Relaxed structures: amorphous SiO2/HfO2 with an oxide layer of 75% Ag and 25% Sm

Each slab has the added oxide between SiO2 below and HfO2 above. Learned potentials melted, quenched and relaxed it. DFT then relaxed only its middle, for up to 12 steps.

A slab (Ag6Hf24O102Si24Sm2), relaxed in r2SCAN:
158
Lattice="10.5 0 0 0 10.5 0 0 0 29" pbc="T T F"
O 8.882 0.385 5.135
O 0.942 1.291 5.228
O 6.196 0.616 5.447
O 3.593 0.827 5.362
O 0.524 9.231 5.358
O 0.556 6.672 5.589
Si 10.387 0.167 5.715
O 7.774 2.646 5.928
O 2.601 3.229 5.87
Si 7.65 1.052 5.981
Si 2.325 1.642 5.971
O 9.667 4.363 6.086
O 2.803 8.039 6.094
Si 1.197 8.036 6.21
Si 4.857 0.524 6.346
O 5.389 7.23 6.277
O 7.023 5.058 6.351
Si 8.195 3.984 6.707
O 4.294 5.002 6.682
Si 0.125 5.529 6.656
Si 5.708 5.776 6.939
Si 4.173 8.086 6.955
O 4.696 9.592 7.047
Si 2.924 4.26 7.085
O 10.269 0.291 7.325
O 1.544 5.079 7.316
O 7.701 0.554 7.533
O 2.305 1.253 7.574
O 4.858 1.587 7.604
O 9.619 6.216 7.75
O 0.794 8.129 7.808
O 8.791 8.791 8.23
Si 8.999 10.402 8.235
O 8.339 3.732 8.304
O 3.883 7.493 8.448
Si 3.509 1.893 8.481
O 3.242 3.494 8.49
O 5.988 5.991 8.526
Si 9.894 7.629 8.486
Si 4.999 6.851 9.511
O 9.286 0.357 9.732
O 3.542 1.173 9.913
Si 8.237 3.784 9.915
O 10.198 7.474 10.067
O 9.849 3.964 10.265
O 7.654 2.305 10.378
O 5.721 8.02 10.402
O 4.16 5.828 10.455
O 7.398 4.903 10.657
Si 8.27 0.905 10.869
Ag 1.81 8.789 10.893
O 1.627 5.174 11.009
O 7.156 10.258 11.144
O 1.333 1.726 11.199
Si 2.903 1.261 11.401
Si 0.157 4.659 11.458
Si 6.692 8.722 11.54
Si 3.056 5.658 11.617
Si 9.607 7.465 11.597
O 8.03 7.791 11.588
O 9.265 1.247 12.106
O 9.855 5.923 12.133
O 2.781 10.367 12.226
O 3.817 2.236 12.282
O 2.946 7.146 12.324
Si 0.218 1.901 12.365
Ag 6.732 4.322 12.504
O 10.45 8.509 12.477
O 0.187 3.521 12.636
O 3.452 4.752 12.871
O 6.046 8.796 13.012
O 0.729 1.229 13.743
Si 3.254 7.158 13.941
Hf 4.002 3.208 13.99
Ag 9.197 8.629 14.129
Ag 9.011 4.796 14.158
Hf 2.338 0.012 14.279
O 5.927 3.478 14.279
O 4.706 6.702 14.468
O 3.237 8.7 14.468
O 1.972 6.373 14.611
O 3.237 1.577 14.903
O 8.633 2.632 15.008
Hf 5.716 8.414 14.981
O 0.444 4.308 15.445
O 7.691 8.429 15.469
O 3.051 4.168 15.729
Si 1.744 5.18 15.705
Sm 0.094 2.077 15.827
Hf 7.003 3.048 15.949
O 1.173 10.315 15.944
Ag 0.719 8.096 15.952
O 5.06 9.981 16.061
O 5.092 2.403 16.682
O 5.823 7.547 16.901
O 7.297 1.251 17.03
O 7.474 4.628 16.985
O 1.681 6.028 17.102
O 1.563 2.531 17.538
Hf 5.396 0.598 17.577
Hf 3.498 3.205 17.597
Sm 7.999 7.894 17.609
Ag 2.501 9.52 17.571
O 4.634 4.758 17.998
O 9.411 2.811 18.065
O 9.472 6.247 18.127
Hf 4.92 6.604 18.31
O 9.064 9.796 18.297
O 3.743 1.269 18.678
Hf 8.404 4.587 18.742
Hf 8.309 1.18 18.782
O 3.47 7.942 18.814
Hf 0.925 6.104 18.942
O 0.728 8.064 19.072
O 6.548 10.316 19.13
O 2.388 4.374 19.172
O 6.802 6.464 19.201
Hf 0.733 2.833 19.289
O 7.109 2.855 19.323
O 10.424 1.008 19.613
O 10.335 4.551 19.7
Hf 10.286 9.522 19.849
O 4.518 6.338 20.443
O 4.519 2.908 20.485
O 4.46 9.853 20.584
O 8.347 8.42 20.711
O 7.962 4.726 20.848
O 8.043 0.986 20.867
Hf 3.639 1.129 20.91
O 2.017 2.659 20.942
Hf 3.527 4.607 20.935
O 2.017 6.366 20.895
Hf 3.495 8.147 20.882
O 1.893 9.791 20.885
Hf 6.49 2.867 21.224
Hf 6.489 6.371 21.223
Hf 6.49 9.868 21.227
O 5.599 1.118 21.849
O 5.601 4.619 21.842
O 10.075 2.858 21.88
O 10.074 6.364 21.883
O 5.599 8.118 21.85
O 10.074 9.862 21.892
Hf 9.011 1.116 22.596
Hf 9.013 4.617 22.583
Hf 9.012 8.117 22.592
O 2.652 1.114 22.769
Hf 1.325 2.863 22.816
O 2.654 4.618 22.768
Hf 1.326 6.365 22.818
O 2.656 8.117 22.78
Hf 1.327 9.862 22.822
O 7.797 2.866 22.943
O 7.795 6.36 22.939
O 7.795 9.862 22.949
O 0.286 1.117 23.665
O 0.286 4.611 23.656
O 0.285 8.111 23.663

A slab (Ag6Hf24O102Si24Sm2), relaxed in r2SCAN:
158
Lattice="10.5 0 0 0 10.5 0 0 0 29" pbc="T T F"
O 8.595 2.858 5.341
O 0.786 3.398 5.517
O 10.207 0.818 5.605
O 5.875 2.416 5.662
O 2.65 5.409 5.679
O 3.262 2.797 5.816
Si 10.053 2.413 5.943
O 3.583 8.041 5.889
O 1.741 9.798 5.881
O 4.184 0.282 6.101
Si 7.246 3.088 6.242
Si 2.167 3.931 6.22
Si 4.482 1.883 6.346
O 9.866 8.601 6.299
Si 0.245 10.005 6.415
O 7.181 4.684 6.525
O 5.073 6.066 6.453
Si 3.532 6.531 6.493
O 7.477 7.368 6.491
Si 3.209 9.513 6.477
Si 6.567 6.095 7.028
Si 8.673 8.107 7.323
O 10.048 2.59 7.553
O 7.49 2.323 7.651
O 4.572 2.184 7.935
O 2.063 4.099 7.855
O 2.935 6.519 8.014
O 0.291 10.341 8.005
O 3.147 9.309 8.079
O 8.343 9.506 8.118
Si 8.811 2.454 8.573
O 6.499 6.269 8.649
O 8.938 7.068 8.592
Si 2.335 5.307 8.925
Ag 1.793 1.608 9.04
Si 9.527 10.202 9.015
O 5.098 0.068 9.11
Si 5.028 1.634 9.382
O 9.058 1.167 9.471
O 8.837 3.749 9.481
Si 3.961 9.475 9.479
Si 7.696 6.79 9.639
O 1.099 5.768 9.819
O 3.446 4.706 9.923
O 6.322 2.306 10.047
O 4.8 8.332 10.216
O 3.787 1.966 10.423
O 7.353 8.148 10.392
O 9.899 9.499 10.377
O 2.767 9.992 10.463
O 7.95 5.714 10.79
Si 8.704 4.317 10.987
Si 6.104 8.756 11.228
O 5.54 4.387 11.401
Si 3.983 4.808 11.441
Si 0.611 5.894 11.409
Si 6.319 2.983 11.539
O 10.309 7.282 11.452
O 10.136 4.579 11.609
O 6.22 10.271 11.592
O 7.845 3.296 11.922
O 3.943 6.294 11.942
Si 10.119 8.841 11.867
Si 3.824 2.079 12.084
Si 2.524 9.915 12.086
O 3.246 3.597 12.367
O 1.001 9.591 12.351
O 5.382 2.117 12.558
O 1.644 5.765 12.57
O 5.859 7.843 12.587
O 2.914 0.905 12.676
O 3.429 8.795 12.749
Si 4.316 7.46 12.972
O 9.135 8.982 13.098
Ag 7.053 10.245 13.678
Sm 1.672 4.458 14.45
O 4.268 7.043 14.498
Ag 10.389 7.977 14.626
O 10.175 3.604 14.662
O 0.844 6.27 15.646
Hf 5.866 7.71 15.569
Sm 9.224 5.316 15.654
O 7.172 6.33 15.691
O 6.684 9.465 15.672
Ag 9.204 2.062 15.795
O 2.574 3.248 16.026
Ag 4.484 2.202 16.129
O 8.249 0.875 17.317
Ag 6.891 2.822 17.366
O 5.467 0.783 17.521
O 8.389 4.793 17.534
O 5.392 7.724 17.453
O 2.812 0.87 17.646
O 0.348 1 17.594
O 0.56 4.515 17.61
O 5.595 4.703 17.598
O 2.726 8.147 17.583
O 0.192 8.162 17.636
Hf 1.621 2.626 17.749
O 7.923 8.002 17.738
Hf 1.435 6.497 17.774
Hf 6.969 9.896 17.771
Hf 6.963 6.195 18.067
Hf 1.629 9.793 18.134
O 3.129 6.025 18.839
O 3.141 2.948 18.974
Hf 4.306 1.014 19.127
Hf 9.437 1.113 19.131
Hf 4.184 7.987 19.127
Hf 4.465 4.448 19.194
Hf 9.594 4.459 19.189
Hf 9.371 8.076 19.215
O 8.462 2.821 19.295
O 8.333 9.884 19.365
O 8.381 6.231 19.538
O 0.426 6.365 19.537
O 5.622 9.641 19.469
O 3.096 9.725 19.53
O 0.474 2.75 19.583
O 5.532 2.693 19.676
O 5.607 6.327 19.655
O 0.354 9.777 19.672
O 4.492 1.01 21.287
O 9.742 1.016 21.281
O 4.488 4.514 21.285
O 9.737 4.516 21.282
O 4.49 8.014 21.288
O 9.74 8.007 21.285
O 1.767 1.009 21.483
O 7.019 1.01 21.474
O 1.765 4.51 21.488
O 7.015 4.51 21.475
O 1.767 8.004 21.486
O 7.017 8.011 21.476
Hf 0.653 2.759 21.769
Hf 5.901 2.759 21.766
Hf 0.651 6.257 21.775
Hf 5.901 6.26 21.765
Hf 0.654 9.757 21.768
Hf 5.901 9.761 21.769
Hf 3.238 1.008 22.873
Hf 8.489 1.01 22.865
Hf 3.239 4.508 22.874
Hf 8.485 4.509 22.866
Hf 3.239 8.006 22.875
Hf 8.486 8.009 22.867
O 4.532 2.759 23.239
O 9.78 2.762 23.238
O 4.535 6.26 23.242
O 9.78 6.259 23.246
O 4.532 9.762 23.245
O 9.78 9.763 23.235
O 2.09 2.758 23.299
O 7.338 2.76 23.292
O 2.092 6.257 23.306
O 7.339 6.26 23.291
O 2.09 9.756 23.298
O 7.34 9.76 23.293

A slab (Ag6Hf24O102Si24Sm2), relaxed in r2SCAN:
158
Lattice="10.5 0 0 0 10.5 0 0 0 29" pbc="T T F"
O 2.804 2.815 5.492
O 8.186 3.61 5.474
O 5.684 2.677 5.64
O 4.209 0.537 5.703
O 9.304 6.249 5.73
O 0.268 4.088 5.813
O 7.726 0.898 5.857
O 0.856 7.983 5.915
Si 4.201 2.12 6.065
Si 7.235 2.443 6.148
Si 9.264 4.665 6.147
O 6.186 9.282 6.136
O 3.549 8.567 6.223
O 8.827 8.846 6.156
Si 1.425 3.113 6.384
Si 9.853 7.605 6.466
Si 4.667 9.713 6.524
Si 7.643 9.903 6.549
O 0.707 1.694 6.778
Si 2.077 8.446 6.899
O 1.689 9.894 7.503
O 4.124 2.274 7.671
O 8.797 4.752 7.701
O 7.365 2.613 7.77
O 1.978 3.761 7.769
Si 0.971 0.713 8.061
O 2.145 7.383 8.131
O 10.065 7.369 8.093
O 4.688 10.034 8.113
O 7.71 10.076 8.16
Si 2.926 2.761 8.638
Si 7.881 3.848 8.688
O 10.11 0.345 8.823
O 1.993 1.491 9.068
Si 0.854 7.152 9.096
O 6.52 4.482 9.359
Si 8.556 0.018 9.471
O 3.739 3.764 9.605
Si 5.451 10.231 9.669
O 8.871 3.18 9.798
O 1.09 5.734 9.815
O 6.997 0.349 10.114
Si 5.087 4.467 10.203
O 0.472 8.206 10.231
O 5.318 8.737 10.367
O 4.619 0.891 10.488
O 4.743 6.031 10.495
O 9.203 9.987 10.873
Si 9.518 3.214 11.294
Si 4.637 7.505 11.261
O 0.395 2.316 11.389
Si 0.985 5.365 11.379
O 5.287 3.423 11.467
O 3.078 7.964 11.483
Si 10.066 8.711 11.484
O 9.986 4.76 11.596
Si 4.647 1.92 11.763
O 2.068 4.251 11.786
O 8.959 7.799 12.14
O 3.072 1.943 12.2
Si 1.685 2.759 12.32
O 8.448 2.812 12.386
O 1.12 6.555 12.434
O 0.799 9.127 12.511
O 5.288 7.273 12.708
Si 1.94 7.955 12.661
Ag 8.432 0.661 12.75
O 5.559 1.455 13.014
Ag 7.078 3.963 13.488
Sm 7.222 7.972 13.632
O 1.123 2.788 13.819
Ag 9.618 5.284 13.861
O 2.545 7.847 14.141
O 7.027 10.112 14.068
Si 6.085 0.843 14.466
O 5.963 5.036 14.893
O 8.494 6.759 14.931
Ag 3.417 9.572 14.915
Ag 4.551 3.112 15.106
Sm 4.066 6.324 15.071
O 2.738 4.348 15.214
O 4.752 0.586 15.348
Si 1.457 3.36 15.342
Ag 8.792 2.831 15.526
O 6.799 1.814 15.573
O 5.949 7.629 15.711
O 0.228 4.377 15.77
Hf 7.298 5.816 16.178
O 1.379 2.03 16.283
O 3.827 6.871 17.232
O 8.128 4.321 17.255
Hf 5.548 1.071 17.371
O 4.447 2.75 17.427
O 6.76 9.87 17.396
O 9.467 10.088 17.442
O 9.158 6.671 17.526
O 4.238 9.961 17.539
Hf 5.552 8.233 17.713
Hf 0.049 4.951 17.776
Hf 0.386 1.143 17.898
O 6.379 6.364 17.868
Hf 10.421 8.298 17.876
O 10.044 2.95 17.982
O 1.443 9.638 18.073
O 1.175 6.772 18.259
O 1.955 4.428 18.391
O 7.111 1.518 18.678
Hf 3.33 3.04 19.012
Hf 3.05 6.315 18.957
Hf 8.07 10.118 19.006
O 1.954 1.449 19.075
Hf 8.223 3.178 19.079
Hf 3.086 10.14 19.131
Hf 7.866 6.36 19.245
O 6.979 8.312 19.307
O 4.45 1.19 19.52
O 4.048 8.207 19.48
O 9.549 1.105 19.576
O 4.213 4.791 19.588
O 9.598 4.925 19.57
O 9.578 8.411 19.575
O 7.048 4.63 19.678
O 3.14 3.011 21.216
O 8.391 3.019 21.219
O 3.146 6.517 21.215
O 8.394 6.516 21.221
O 3.144 10.022 21.22
O 8.395 10.016 21.22
O 0.419 3.017 21.416
O 5.669 3.014 21.413
O 0.421 6.515 21.409
O 5.672 6.517 21.417
O 0.421 10.016 21.417
O 5.673 10.017 21.41
Hf 4.554 1.265 21.703
Hf 9.807 1.265 21.703
Hf 4.558 4.765 21.699
Hf 9.805 4.766 21.704
Hf 4.559 8.267 21.701
Hf 9.807 8.265 21.704
Hf 1.892 3.014 22.803
Hf 7.14 3.015 22.803
Hf 1.893 6.514 22.799
Hf 7.144 6.515 22.806
Hf 1.893 10.015 22.805
Hf 7.142 10.016 22.803
O 0.744 1.266 23.231
O 3.186 1.267 23.179
O 5.993 1.265 23.23
O 8.434 1.268 23.174
O 0.746 4.768 23.229
O 3.187 4.765 23.169
O 5.995 4.765 23.228
O 8.437 4.767 23.179
O 0.746 8.263 23.23
O 3.187 8.267 23.171
O 5.996 8.269 23.231
O 8.437 8.265 23.177

A slab (Ag6Hf24O102Si24Sm2), relaxed in r2SCAN:
158
Lattice="10.5 0 0 0 10.5 0 0 0 29" pbc="T T F"
O 7.322 1.73 5.475
O 6.641 9.567 5.555
O 9.236 10.458 5.584
O 7.495 7.1 5.741
O 0.609 8.67 5.7
O 7.77 4.581 5.793
O 1.306 0.767 5.944
Si 7.697 0.242 6.027
O 10.034 6.24 6.006
O 4.83 7.526 6.143
O 2.22 6.694 6.2
Si 0.179 10.134 6.238
Si 6.352 8.117 6.287
O 3.028 2.708 6.414
Si 7.357 3.101 6.382
Si 8.454 5.959 6.383
O 4.219 4.967 6.503
Si 0.727 7.261 6.501
Si 3.73 6.478 6.767
O 5.844 3.1 6.999
Si 1.938 1.7 7.116
Si 4.263 3.494 7.17
O 8.655 2.882 7.31
O 7.672 0.173 7.661
O 0.671 2.4 7.917
O 6.643 8.289 7.87
O 0.143 10.117 7.869
O 8.443 6.073 8.016
O 0.541 7.594 8.101
O 2.887 0.908 8.202
O 3.634 6.554 8.365
Si 9.725 2.888 8.498
Si 7.491 9.409 8.67
O 3.903 3.24 8.762
Si 0.024 8.908 8.949
O 10.012 4.357 9.132
O 8.898 8.83 9.182
Si 8.998 5.602 9.443
Si 3.508 1.819 9.461
O 9.157 1.807 9.593
O 6.651 9.98 9.871
Si 3.621 6.608 10.011
O 9.946 6.665 10.222
O 4.858 1.324 10.26
O 7.63 5.252 10.252
O 0.822 9.209 10.28
O 4.873 5.633 10.486
O 2.338 2.039 10.557
O 2.125 6.242 10.631
O 4.012 8.067 10.691
Si 6.096 0.518 10.93
Si 9.063 1.294 11.119
Si 6.387 5.872 11.104
O 6.53 7.541 11.105
Si 0.636 6.426 11.323
O 7.419 1.378 11.483
O 9.43 10.249 11.55
O 10.375 2.116 11.762
Si 5.207 8.327 11.791
Si 1.517 1.704 11.907
Si 0.411 9.484 11.898
O 5.502 9.956 12.04
O 1.601 0.09 12.177
O 10.478 5.309 12.263
O 0.57 7.85 12.275
O 6.539 5.312 12.597
Ag 8.038 8.566 12.589
O 2.006 2.507 13.193
O 5.069 7.662 13.223
Sm 0.208 3.733 13.816
O 10.44 9.631 13.811
O 1.708 5.61 13.981
O 9.368 1.715 14.248
Ag 4.313 3.024 14.437
Hf 6.123 6.205 14.357
O 8.15 7.181 14.427
O 4.33 5.219 14.533
Sm 10.492 7.054 14.483
Ag 2.204 10.43 14.576
Ag 6.021 0.237 14.737
Si 9.516 0.18 14.723
Ag 7.271 2.779 14.703
O 8.037 9.963 14.901
Si 2.892 5.794 15.031
O 4.094 1.017 15.191
O 2.977 7.394 15.406
O 9.848 5.021 15.513
O 6.98 4.823 15.604
O 5.899 7.717 15.855
Hf 7.827 8.159 16.194
O 10.142 0.196 16.264
O 2.406 4.933 16.321
O 10.05 8.069 16.478
Hf 8.527 4.758 16.986
Hf 3.919 7.997 17.054
O 2.399 9.922 17.128
Hf 3.782 0.979 17.184
O 8.138 2.697 17.209
O 5.011 9.755 17.22
O 5.078 2.733 17.274
O 4.557 6.08 17.502
O 2.482 2.382 17.608
O 7.708 6.648 17.582
Hf 8.822 0.892 17.714
O 7.781 9.609 17.651
Hf 3.484 4.148 17.791
Hf 0.607 9.177 17.84
O 2.109 7.627 18.046
O 10.038 4.876 18.472
Ag 0.511 2.777 18.571
Hf 6.373 2.787 18.801
O 7.377 4.498 18.814
Hf 6.101 6.094 18.788
O 10.295 0.447 18.9
Hf 0.956 6.183 18.883
Hf 6.145 9.891 18.873
O 4.823 0.938 19.194
O 7.402 1.057 19.162
O 2.298 4.791 19.177
O 5.251 8.003 19.172
O 4.962 4.363 19.326
O 10.313 7.919 19.264
O 0.861 2.693 20.933
O 6.11 2.698 20.926
O 0.863 6.199 20.932
O 6.111 6.195 20.924
O 0.863 9.695 20.937
O 6.112 9.695 20.926
O 3.58 2.696 21.118
O 8.835 2.697 21.126
O 3.585 6.197 21.126
O 8.833 6.199 21.121
O 3.584 9.699 21.119
O 8.837 9.696 21.126
Hf 4.7 0.948 21.405
Hf 9.952 0.947 21.418
Hf 4.698 4.446 21.408
Hf 9.948 4.449 21.412
Hf 4.701 7.948 21.406
Hf 9.953 7.946 21.417
Hf 2.114 2.695 22.516
Hf 7.361 2.696 22.512
Hf 2.114 6.196 22.517
Hf 7.361 6.196 22.511
Hf 2.119 9.696 22.517
Hf 7.364 9.695 22.512
O 0.82 0.947 22.894
O 3.264 0.946 22.935
O 6.068 0.949 22.879
O 8.509 0.946 22.939
O 3.259 4.442 22.936
O 6.064 4.447 22.883
O 8.507 4.449 22.936
O 0.816 4.45 22.884
O 0.822 7.945 22.892
O 3.265 7.949 22.935
O 6.069 7.947 22.88
O 8.51 7.944 22.939

A slab (Ag6Hf24O102Si24Sm2), relaxed in r2SCAN:
158
Lattice="10.5 0 0 0 10.5 0 0 0 29" pbc="T T F"
O 2.17 0.05 5.392
O 4.675 0.869 5.417
O 9.89 1.242 5.351
O 7.197 1.579 5.594
O 4.207 8.718 5.753
O 5.341 3.475 5.872
Si 0.76 0.581 6.044
Si 3.661 10.243 6.022
Si 5.706 1.906 6.137
O 4.379 6.017 6.131
O 2.787 3.875 6.234
Si 8.631 1.666 6.344
Si 4.265 4.461 6.586
Si 4.683 7.5 6.744
O 0.191 9.733 6.751
O 8.65 3.185 6.933
O 0.354 4.46 6.902
O 1.183 1.843 6.97
O 6.298 7.531 7.005
Si 1.56 3.396 7.181
O 8.454 5.859 7.308
Si 9.352 4.511 7.537
O 8.646 0.603 7.587
O 3.704 10.429 7.647
O 5.608 1.663 7.754
Si 7.62 7.162 7.892
O 8.622 8.437 7.889
Si 9.533 9.768 7.894
O 3.813 7.754 8.1
O 4.452 4.374 8.21
Si 4.726 0.668 8.677
O 2.054 3.38 8.726
O 9.582 4.357 9.133
O 10.29 10.112 9.282
O 7.381 7.005 9.479
Si 3.29 7.501 9.608
O 5.665 10.263 9.592
O 3.688 1.324 9.675
Si 4.284 4.653 9.803
O 1.695 7.817 9.801
Si 2.569 2.432 9.933
O 3.383 5.959 9.996
O 5.788 4.92 10.319
O 1.325 1.554 10.502
O 4.346 8.283 10.565
Si 0.314 0.288 10.659
O 3.508 3.523 10.695
Si 9.602 4.349 10.762
Si 7.928 7.672 10.869
O 9.561 7.823 10.901
Si 5.492 9.367 10.938
Si 0.714 8.061 11.1
O 7.133 9.07 11.144
O 0.412 5.224 11.19
O 8.115 4.636 11.343
O 9.931 2.984 11.524
O 1.066 9.603 11.461
O 9.531 0.546 11.606
Si 6.643 5.252 11.652
O 7.169 6.767 11.987
O 7.527 1.946 12.441
Si 9.106 1.926 12.401
O 1.224 7.255 12.394
O 5.102 9.924 12.397
Si 1.217 5.634 12.567
O 5.566 4.885 12.834
O 2.749 5.125 12.769
O 4.348 7.159 13.364
Sm 7.113 0.037 13.522
Si 4.165 5.579 13.506
O 0.242 5.19 13.793
O 9.716 1.745 13.931
Ag 0.897 0.475 14.059
Hf 4.124 8.974 14.177
O 2.339 9.615 14.494
Ag 6.051 3.506 14.805
O 4.208 4.906 14.991
O 5.477 10.2 15.036
O 7.16 1.665 15.133
O 2.005 6.493 15.204
Si 0.599 5.658 15.325
O 8.479 9.841 15.277
Hf 9.069 1.483 15.949
O 10.002 6.746 15.89
O 6.908 7.23 15.871
O 4.056 8.161 15.989
O 1.124 4.462 16.273
Ag 7.697 5.192 16.387
Sm 1.729 8.424 16.426
Hf 8.694 8.249 16.47
Hf 6.043 0.875 16.693
O 8.794 3.341 16.663
Hf 3.014 5.2 16.656
O 5.188 2.542 17.151
Hf 5.573 7.865 17.255
O 10.253 9.214 17.279
O 10.387 1.396 17.457
O 7.785 1.015 17.649
O 4.717 6.143 17.729
O 5.133 9.948 17.836
O 2.216 6.661 17.883
O 7.489 8.206 18.109
O 3.168 3.856 18.244
O 2.249 9.626 18.262
Hf 8.962 2.765 18.666
Hf 0.439 10.42 18.904
Hf 5.233 3.3 18.997
O 7.188 3.705 18.989
Ag 0.031 6.594 19.119
O 10.385 4.074 19.174
Hf 3.732 10.317 19.376
O 2.107 1.268 19.546
Ag 7.664 6.035 19.495
Hf 3.451 6.408 19.509
Ag 7.857 9.733 19.613
Hf 1.72 3.344 19.655
O 4.341 8.339 19.791
O 9.898 1.418 19.931
O 4.891 1.52 19.85
O 10.341 8.711 19.899
O 4.879 5.048 19.99
O 2.036 5.179 20.225
O 3.453 3.234 21.556
O 8.704 3.228 21.552
O 3.446 6.743 21.56
O 8.697 6.738 21.553
O 3.443 10.241 21.557
O 8.694 10.238 21.55
O 0.731 3.235 21.744
O 5.98 3.236 21.744
O 0.724 6.737 21.751
O 5.972 6.738 21.754
O 0.722 10.238 21.751
O 5.971 10.237 21.753
Hf 4.859 1.488 22.039
Hf 10.109 1.487 22.036
Hf 4.863 4.985 22.041
Hf 10.115 4.983 22.035
Hf 4.857 8.489 22.045
Hf 10.108 8.488 22.037
Hf 2.196 3.235 23.139
Hf 7.448 3.232 23.135
Hf 2.195 6.738 23.142
Hf 7.447 6.735 23.138
Hf 2.192 10.239 23.141
Hf 7.444 10.236 23.137
O 3.487 1.488 23.514
O 8.738 1.482 23.51
O 3.491 4.986 23.509
O 8.742 4.982 23.503
O 3.486 8.493 23.517
O 8.738 8.488 23.508
O 1.045 1.491 23.566
O 6.297 1.489 23.565
O 1.051 4.985 23.564
O 6.303 4.984 23.565
O 1.045 8.488 23.564
O 6.298 8.487 23.567

A slab (Ag6Hf24O102Si24Sm2), relaxed in r2SCAN:
158
Lattice="10.5 0 0 0 10.5 0 0 0 29" pbc="T T F"
O 2.688 8.373 5.309
O 5.634 8.903 5.349
O 8.114 7.74 5.406
O 8.917 5.226 5.641
O 0.233 7.231 5.63
O 9.83 2.774 5.854
O 2.514 5.866 5.979
Si 4.132 8.754 6.011
O 1.936 1.716 6.129
O 7.098 3.295 6.058
Si 9.237 6.753 6.069
Si 1.753 7.309 6.156
Si 7.04 8.724 6.153
O 4.581 2.198 6.319
O 4.945 4.82 6.3
Si 8.638 3.799 6.354
O 7.721 10.191 6.372
O 3.812 10.216 6.619
O 10.269 0.332 6.725
Si 0.407 1.832 6.681
Si 5.612 3.394 6.723
Si 3.354 1.25 6.83
Si 3.883 5.871 6.874
O 4.424 7.41 6.899
Si 8.854 0.055 7.485
O 9.16 6.843 7.692
O 6.888 8.104 7.675
O 1.863 7.658 7.776
O 8.757 3.938 7.981
O 0.353 2.418 8.219
O 8.46 1.379 8.335
O 5.71 3.415 8.327
O 3.043 1.366 8.399
O 3.432 5.638 8.429
Si 8.254 7.881 8.546
O 9.001 9.326 8.529
Si 9.342 2.672 8.813
Si 2.546 6.866 9.054
O 3.658 7.795 9.848
Si 5.342 3.447 9.919
Si 3.123 1.351 10.015
O 1.47 6.245 10.041
O 8.014 7.302 9.995
Ag 1.697 4.047 10.142
O 4.479 2.165 10.353
O 9.447 2.874 10.407
O 4.691 4.84 10.4
O 3.329 10.314 10.517
Sm 5.965 6.75 10.601
O 1.823 1.924 10.721
O 6.71 3.401 10.787
Ag 10.136 7.339 10.918
Si 3.853 8.914 11.05
O 5.433 8.821 11.345
Ag 0.838 0.07 11.648
Si 9.589 3.061 12.017
Ag 3.416 5.097 12.164
O 0.319 4.116 12.309
Si 6.753 4.06 12.297
O 6.633 5.657 12.329
O 3.134 8.384 12.399
O 0.508 8.62 12.561
O 8.256 3.618 12.72
O 9.948 1.683 12.792
O 1.719 6.305 13.101
O 5.542 3.431 13.205
Si 1.79 7.994 13.258
Si 0.545 5.234 13.47
O 9.62 5.981 13.532
Ag 5.718 9.096 13.503
Si 10.017 1.436 14.437
O 7.518 7.574 14.471
O 3.355 3.17 14.729
Si 4.909 3.723 14.713
O 9.97 10.359 14.712
O 1.042 4.532 14.848
Si 8.734 6.553 14.76
O 2.039 8.348 14.817
O 0.996 1.949 14.924
O 4.839 5.338 14.915
O 8.759 2.178 15.081
Si 1.879 3.208 15.431
O 7.91 5.31 15.47
O 4.933 8.462 15.483
Hf 6.01 6.785 15.597
O 9.831 7.286 15.686
O 5.908 3.051 15.76
Hf 10.149 9.173 16.231
Hf 7.837 3.437 16.294
Hf 3.218 8.697 16.489
O 1.944 3.319 17.028
Ag 0.127 5.418 16.978
O 1.384 9.538 17.126
O 9.542 3.432 17.329
O 6.484 6.742 17.436
O 8.903 9.893 17.492
O 3.335 7.136 17.613
O 3.73 10.136 17.906
O 7.23 3.394 18.265
O 9.275 6.834 18.322
O 4.204 3.569 18.493
O 0.334 1.135 18.944
Hf 2.323 3.372 19.001
Hf 1.809 10.319 19.026
Hf 7.474 6.868 19.174
Hf 9.211 3.366 19.274
O 0.533 4.32 19.353
Hf 4.258 6.79 19.411
O 5.703 8.309 19.44
Hf 9.273 10.305 19.409
O 5.731 1.341 19.64
Hf 5.738 3.359 19.575
O 0.418 9.035 19.612
Hf 4.87 10.115 19.586
O 5.77 5.526 19.69
Sm 0.448 6.688 19.709
O 2.8 1.519 19.903
O 2.819 5.34 19.94
O 8.432 1.603 19.995
O 8.341 5.084 20.023
O 8.199 8.642 20.024
O 3.109 8.716 20.004
O 4.327 3.375 21.608
O 9.578 3.367 21.61
O 4.333 6.867 21.608
O 9.582 6.87 21.607
O 4.332 10.365 21.611
O 9.581 10.366 21.61
O 1.802 3.368 21.805
O 7.052 3.368 21.804
O 1.808 6.87 21.799
O 7.057 6.869 21.807
O 1.805 10.368 21.805
O 7.055 10.367 21.802
Hf 2.918 1.619 22.094
Hf 8.169 1.618 22.094
Hf 2.921 5.119 22.092
Hf 8.169 5.118 22.093
Hf 2.924 8.619 22.094
Hf 8.173 8.618 22.095
Hf 0.332 3.367 23.194
Hf 5.581 3.368 23.191
Hf 0.339 6.868 23.189
Hf 5.586 6.868 23.194
Hf 0.336 10.366 23.193
Hf 5.589 10.366 23.192
O 1.482 1.617 23.621
O 4.292 1.624 23.563
O 6.732 1.617 23.617
O 9.541 1.619 23.567
O 1.482 5.119 23.615
O 4.289 5.121 23.568
O 6.731 5.117 23.618
O 9.542 5.121 23.564
O 1.488 8.617 23.617
O 4.297 8.617 23.568
O 6.738 8.62 23.619
O 9.548 8.62 23.567
